Relaxed surfaces of Cu5LiZn4Mg3Al4Se16 (P1)

Miller indices refer to the conventional cell with roughly a = 8.1 Å, b = 8.1 Å, c = 11.3 Å, alpha = 90.0°, beta = 90.0°, gamma = 90.3°. A slab's termination, or an adsorbate's site, needn't be the most stable one. Unless it was free, the lattice is the bulk crystal's, which may come from another functional.

A (100) slab (8 Al, 10 Cu, 2 Li, 6 Mg, 32 Se and 8 Zn atoms), relaxed in r2SCAN with the first 33 atoms held:
66
Lattice="8.1037 0 0 0.0061 11.2991 0 0 0 28.6407" pbc="T T F"
Se 7.945 1.342 11.24
Zn 5.948 2.76 11.309
Se 3.914 6.816 11.257
Se 7.957 6.813 11.323
Mg 1.889 8.349 11.273
Mg 5.93 8.348 11.289
Se 3.924 1.32 11.365
Zn 1.784 2.869 11.404
Se 5.935 4.157 13.329
Cu 3.906 5.524 13.342
Al 7.945 5.49 13.332
Se 1.903 9.87 13.312
Al 3.875 11.173 13.349
Li 7.915 11.266 13.347
Se 1.863 4.205 13.387
Se 5.844 9.82 13.371
Se 3.913 1.336 15.254
Cu 1.831 2.743 15.265
Zn 5.96 2.701 15.326
Se 7.883 6.874 15.321
Se 7.972 1.364 15.386
Se 3.947 6.873 15.385
Mg 1.869 8.367 15.363
Zn 5.909 8.36 15.355
Al 7.928 0.019 17.321
Se 1.843 4.21 17.338
Cu 7.828 5.522 17.348
Se 5.984 9.87 17.319
Cu 3.971 11.192 17.306
Cu 2.779 1.995 17.371
Se 5.852 4.118 17.354
Al 3.882 5.495 17.362
Se 1.829 9.954 17.369
Se 3.796 1.186 6.933
Se 7.889 6.802 6.927
Se 8.038 1.094 7.154
Se 4.009 6.834 7.298
Zn 5.94 2.011 7.548
Mg 1.801 8.025 7.662
Cu 1.82 2.308 7.804
Zn 6.092 7.995 7.82
Cu 3.974 2.896 8.608
Cu 8.047 5.866 9.08
Cu 3.89 0.286 9.159
Al 7.992 11.251 9.235
Se 5.938 4.132 9.262
Se 1.856 4.193 9.306
Al 3.91 5.495 9.258
Se 5.943 9.93 9.262
Se 1.915 9.958 9.287
Se 7.923 1.371 19.324
Se 3.876 6.885 19.316
Zn 5.935 2.806 19.423
Se 7.929 6.892 19.372
Se 3.89 1.375 19.455
Zn 1.767 2.891 19.501
Mg 1.853 8.448 19.476
Mg 5.896 8.44 19.472
Cu 3.868 5.076 20.849
Al 7.911 5.096 20.865
Al 3.85 10.811 20.935
Li 7.918 11.164 21.293
Se 5.926 4.07 21.518
Se 1.806 4.114 21.58
Se 1.906 9.829 21.613
Se 5.813 9.847 21.593

A (100) slab (8 Al, 10 Cu, 2 Li, 6 Mg, 32 Se and 8 Zn atoms), relaxed in r2SCAN with the first 33 atoms held:
66
Lattice="8.1037 0 0 0.0061 11.2991 0 0 0 28.6005" pbc="T T F"
Al 7.928 0.019 11.169
Cu 2.779 1.995 11.219
Se 5.852 4.118 11.202
Se 1.843 4.21 11.186
Al 3.882 5.495 11.21
Cu 7.828 5.522 11.196
Se 5.984 9.87 11.167
Se 1.829 9.954 11.217
Cu 3.971 11.192 11.154
Se 7.909 1.346 13.182
Se 3.878 6.82 13.199
Mg 1.853 8.353 13.215
Mg 5.894 8.352 13.231
Se 3.887 1.324 13.307
Zn 5.912 2.764 13.251
Zn 1.747 2.874 13.346
Se 7.921 6.818 13.266
Se 1.826 4.21 15.329
Se 5.899 4.162 15.271
Cu 3.869 5.528 15.284
Al 7.909 5.494 15.275
Se 5.807 9.825 15.313
Se 1.867 9.875 15.254
Al 3.839 11.177 15.291
Li 7.878 11.27 15.289
Se 3.877 1.34 17.196
Cu 1.795 2.748 17.207
Se 7.936 1.368 17.328
Zn 5.924 2.705 17.268
Se 3.911 6.877 17.327
Se 7.846 6.878 17.263
Mg 1.833 8.371 17.305
Zn 5.872 8.364 17.297
Se 1.936 4.169 6.975
Se 2.003 9.795 6.987
Se 6.014 4.07 7.13
Se 5.902 9.716 7.113
Li 7.998 11.1 7.354
Al 3.941 10.741 7.747
Al 8.057 4.979 7.824
Cu 3.951 5.07 7.8
Cu 1.741 2.947 9.009
Se 3.867 1.383 9.106
Zn 5.95 2.701 9.123
Mg 1.873 8.414 9.094
Zn 5.946 8.378 9.121
Se 7.925 6.903 9.236
Se 7.992 1.389 9.257
Se 3.959 6.922 9.303
Se 1.723 4.279 19.201
Al 7.861 11.257 19.234
Cu 3.839 0.139 19.34
Cu 3.659 2.679 19.269
Se 5.829 4.209 19.275
Al 3.784 5.538 19.334
Se 5.85 9.908 19.263
Se 1.791 9.953 19.353
Cu 7.881 5.986 19.487
Zn 5.753 2.343 20.814
Zn 1.67 2.451 20.787
Mg 5.967 7.94 20.847
Mg 1.662 7.965 20.922
Se 7.799 1.205 21.326
Se 3.818 6.744 21.374
Se 3.708 1.326 21.482
Se 7.857 6.662 21.738

A (010) slab (8 Al, 10 Cu, 2 Li, 6 Mg, 32 Se and 8 Zn atoms), relaxed in r2SCAN with the first 32 atoms held:
66
Lattice="8.0942 0 0 -0.006 11.2991 0 0 0 28.6808" pbc="T T F"
Al 7.984 0.124 11.29
Se 5.89 4.48 11.322
Al 3.9 5.804 11.319
Cu 7.974 5.773 11.324
Se 1.79 9.962 11.342
Se 5.995 9.976 11.335
Cu 3.847 0.107 11.404
Se 1.924 4.425 11.374
Se 7.997 1.475 13.259
Zn 1.886 2.937 13.334
Mg 5.914 2.947 13.337
Se 3.883 7.18 13.289
Se 3.85 1.428 13.417
Se 7.951 7.138 13.354
Zn 5.931 8.535 13.358
Zn 1.854 8.596 13.389
Li 7.965 0.029 15.33
Se 1.842 4.422 15.309
Cu 3.869 5.775 15.264
Se 5.939 4.48 15.365
Al 7.947 5.804 15.363
Se 1.904 9.932 15.401
Se 5.853 9.951 15.356
Al 3.839 11.277 15.367
Zn 6.009 8.423 17.298
Se 3.883 1.341 17.366
Se 7.92 1.423 17.422
Mg 1.876 2.928 17.399
Mg 5.88 2.943 17.4
Se 3.848 7.086 17.383
Se 7.991 7.088 17.385
Cu 1.775 8.551 17.363
Se 1.84 9.922 6.852
Se 1.825 4.374 7.118
Se 6.026 4.422 7.108
Se 5.785 9.778 7.136
Li 7.867 11.094 7.474
Cu 3.913 5.257 7.727
Al 7.983 5.446 7.852
Al 3.749 10.638 7.875
Cu 2.045 8.588 8.775
Zn 6.117 8.497 9.124
Mg 1.911 2.934 9.23
Mg 5.863 2.957 9.203
Se 3.885 1.317 9.263
Se 7.928 1.45 9.339
Se 3.979 7.108 9.303
Se 0.064 7.231 9.352
Cu 3.862 9.331 10.215
Cu 3.866 9.426 18.241
Al 7.935 0.094 19.392
Al 3.864 5.751 19.411
Se 1.785 9.993 19.424
Se 5.93 9.977 19.412
Se 1.839 4.421 19.485
Se 5.888 4.465 19.457
Cu 3.815 0.263 19.591
Cu 7.915 5.995 19.574
Zn 1.993 2.47 20.905
Zn 1.68 8.101 20.873
Zn 6.029 8.07 20.892
Mg 5.776 2.517 21.047
Se 7.985 1.331 21.414
Se 3.851 7.092 21.378
Se 3.789 1.258 21.759
Se 7.912 6.995 21.754

A (1-12) slab (12 Al, 15 Cu, 3 Li, 9 Mg, 48 Se and 12 Zn atoms), relaxed in r2SCAN with the first 33 atoms held:
99
Lattice="11.428 0 0 0.0221 16.1073 0 0 0 24.5621" pbc="T T F"
Se 4.158 1.676 11.186
Se 9.925 1.739 11.204
Mg 5.559 3.806 11.245
Cu 5.597 7.903 11.196
Se 4.107 9.922 11.236
Zn 5.604 11.877 11.227
Al 5.594 15.838 11.243
Al 11.301 15.853 11.233
Zn 11.289 3.788 11.276
Se 9.818 9.892 11.277
Se 4.172 13.891 11.29
Se 9.843 13.934 11.318
Se 9.838 5.778 11.367
Se 4.128 5.923 11.41
Li 11.284 7.849 11.357
Zn 11.306 11.861 11.482
Se 1.279 15.778 13.164
Se 6.959 15.776 13.244
Mg 2.703 1.746 13.27
Mg 8.443 1.749 13.291
Se 1.305 3.895 13.286
Se 7.014 3.853 13.331
Al 8.433 5.744 13.298
Se 1.345 7.834 13.33
Se 7.067 7.784 13.32
Cu 4.806 8.746 13.317
Zn 8.457 9.844 13.314
Cu 2.646 9.853 13.279
Se 6.964 11.794 13.295
Cu 2.749 13.818 13.279
Cu 8.355 13.779 13.311
Al 2.684 5.894 13.351
Se 1.338 11.84 13.376
Se 9.813 13.853 6.854
Se 9.775 1.784 6.999
Se 3.992 1.909 6.967
Se 9.89 5.661 7.112
Se 3.921 14.053 7.074
Se 4.206 5.826 7.183
Se 3.889 9.777 7.193
Se 9.607 9.962 7.181
Li 5.195 11.946 7.438
Mg 10.943 7.934 7.65
Zn 10.861 15.842 7.691
Al 10.846 3.648 7.821
Al 5.123 3.749 7.75
Cu 10.927 11.852 7.766
Zn 5.042 15.968 7.797
Zn 5.192 7.962 7.905
Cu 7.91 13.932 8.449
Cu 2.856 1.724 9.103
Cu 8.601 1.708 9.125
Se 7.003 3.675 9.135
Cu 10.213 13.764 9.101
Mg 8.399 5.815 9.224
Al 2.719 9.913 9.236
Se 6.965 11.892 9.221
Zn 2.808 13.85 9.159
Se 1.274 3.678 9.258
Mg 2.688 5.856 9.271
Se 7.097 7.99 9.328
Al 8.459 10.064 9.255
Se 1.293 15.909 9.28
Se 6.969 15.967 9.257
Se 1.316 7.956 9.358
Se 1.291 11.862 9.354
Se 9.873 5.686 15.233
Se 9.946 13.685 15.155
Se 4.28 13.758 15.174
Se 4.094 5.817 15.298
Se 9.895 9.81 15.277
Al 5.607 11.712 15.314
Al 11.384 11.729 15.328
Zn 5.587 15.807 15.309
Mg 11.281 15.827 15.3
Se 4.166 1.767 15.378
Se 9.878 1.872 15.414
Cu 0.122 3.783 15.429
Zn 0.04 7.766 15.365
Se 4.128 9.813 15.355
Li 5.687 3.878 15.602
Zn 5.65 7.804 15.61
Cu 9.032 7.638 16.34
Cu 2.139 9.673 16.702
Al 2.297 1.837 16.782
Zn 2.229 5.832 16.82
Cu 7.949 9.761 16.776
Mg 2.412 13.738 16.819
Mg 8.062 13.705 16.766
Al 8.044 1.823 16.893
Cu 7.998 5.536 16.87
Se 1.096 11.712 17.383
Se 6.751 11.703 17.375
Se 6.967 15.906 17.36
Se 1.303 15.95 17.445
Se 1.081 7.747 17.519
Se 1.249 3.738 17.559
Se 6.998 7.68 17.555
Se 7.025 3.641 17.757

A (-112) slab (12 Al, 15 Cu, 3 Li, 9 Mg, 48 Se and 12 Zn atoms), relaxed in r2SCAN with the first 33 atoms held:
99
Lattice="11.428 0 0 -0.005 16.1072 0 0 0 24.5732" pbc="T T F"
Se 4.12 0.108 11.189
Al 2.675 2.05 11.186
Se 4.089 4.003 11.248
Se 9.806 3.961 11.219
Se 9.821 8.071 11.233
Se 9.829 0.068 11.334
Al 8.425 2 11.338
Zn 2.728 6.041 11.264
Cu 8.344 6.006 11.256
Se 4.15 8.043 11.276
Cu 2.727 10.033 11.317
Se 4.204 11.986 11.348
Mg 2.722 14.072 11.306
Mg 8.41 14.051 11.309
Cu 8.333 10.066 11.355
Se 9.865 11.969 11.412
Cu 10.505 6.061 12.361
Se 1.296 2.017 13.186
Se 7.006 2.063 13.228
Cu 11.295 3.954 13.238
Zn 11.28 0.008 13.326
Li 5.554 4.116 13.29
Se 1.338 6.08 13.324
Se 7.043 6.089 13.274
Zn 5.582 8.013 13.291
Zn 11.283 8.267 13.303
Se 6.942 10.081 13.34
Se 1.316 10.162 13.294
Al 5.558 12.046 13.342
Mg 5.546 16.084 13.308
Al 11.279 12.056 13.356
Se 6.964 13.978 13.386
Se 1.216 14.058 13.387
Se 9.801 15.913 6.904
Se 4.156 16.105 6.885
Se 4.101 3.928 6.962
Se 9.959 3.909 7.081
Se 9.779 12.091 7.133
Se 10.056 7.838 7.236
Se 4.377 7.917 7.222
Se 4.283 12.139 7.201
Cu 3.015 1.924 7.731
Zn 8.917 1.914 7.691
Mg 8.72 9.856 7.736
Al 8.696 14.081 7.698
Mg 3.115 9.958 7.806
Al 3.297 14.187 7.802
Cu 8.88 5.837 7.864
Cu 3.204 5.946 7.897
Cu 5.398 2.343 8.066
Cu 5.279 16.012 9.01
Li 11.239 0.006 9.089
Zn 11.22 3.948 9.119
Zn 5.121 4.541 9.08
Se 1.368 14.089 9.144
Mg 11.288 12.012 9.243
Se 6.9 14.058 9.214
Se 7.164 1.635 9.324
Se 1.271 1.985 9.298
Se 1.257 5.973 9.31
Se 6.99 6.032 9.292
Al 5.54 7.915 9.278
Al 11.247 7.895 9.261
Zn 5.582 11.971 9.292
Se 1.208 9.889 9.397
Se 6.892 9.938 9.428
Se 9.79 4.232 15.182
Al 8.364 6.236 15.249
Se 3.993 8.127 15.166
Se 4.083 12.179 15.21
Mg 8.491 2.071 15.314
Se 4.063 4.156 15.285
Se 9.834 8.147 15.35
Se 9.86 15.979 15.34
Mg 2.707 2.028 15.355
Al 2.691 6.157 15.41
Cu 2.365 10.156 15.394
Se 9.947 12.033 15.396
Cu 8.364 13.96 15.443
Se 4.121 16.002 15.439
Zn 8.254 10.06 15.455
Cu 2.478 14.054 15.479
Zn 5.948 4.209 16.728
Cu 5.826 8.089 16.672
Zn 0.642 11.942 16.719
Al 6.001 0.001 16.823
Zn 5.917 12.287 16.778
Al 0.301 15.945 16.757
Mg 0.2 4.14 16.857
Li 0.438 8.324 17.041
Cu 4.347 10.128 16.957
Se 7.129 6.177 17.293
Se 6.961 2.059 17.418
Se 1.542 6.113 17.441
Se 1.218 1.875 17.453
Se 6.795 10.156 17.472
Se 7.117 14.218 17.546
Se 1.367 14.104 17.613
Se 1.945 10.232 17.719
